Relaxed surfaces of PdSnSe (Pca21)

Miller indices refer to the conventional cell with roughly a = 6.3 Å, b = 6.4 Å, c = 6.3 Å. A slab's termination, or an adsorbate's site, needn't be the most stable one. Unless it was free, the lattice is the bulk crystal's, which may come from another functional.

A (010) slab (8 Pd, 8 Se and 8 Sn atoms), relaxed in r2SCAN+rVV10:
24
Lattice="6.277 0 0 0 6.3082 0 0 0 25.2761" pbc="T T F"
Se 5.331 0.805 7.165
Se 2.193 2.349 7.165
Pd 3.084 0.091 7.976
Pd 6.223 3.064 7.976
Sn 3.806 3.909 8.577
Sn 0.668 5.554 8.577
Sn 4.024 0.784 10.332
Sn 0.885 2.37 10.332
Pd 3.241 3.197 11.088
Pd 0.103 6.265 11.088
Se 5.596 3.943 11.789
Se 2.457 5.519 11.789
Se 5.596 0.789 13.487
Se 2.457 2.365 13.487
Pd 3.241 0.043 14.188
Pd 0.103 3.111 14.188
Sn 4.024 3.938 14.944
Sn 0.885 5.524 14.944
Sn 3.806 0.754 16.699
Sn 0.668 2.4 16.699
Pd 3.084 3.245 17.3
Pd 6.223 6.218 17.3
Se 5.331 3.959 18.111
Se 2.193 5.503 18.111
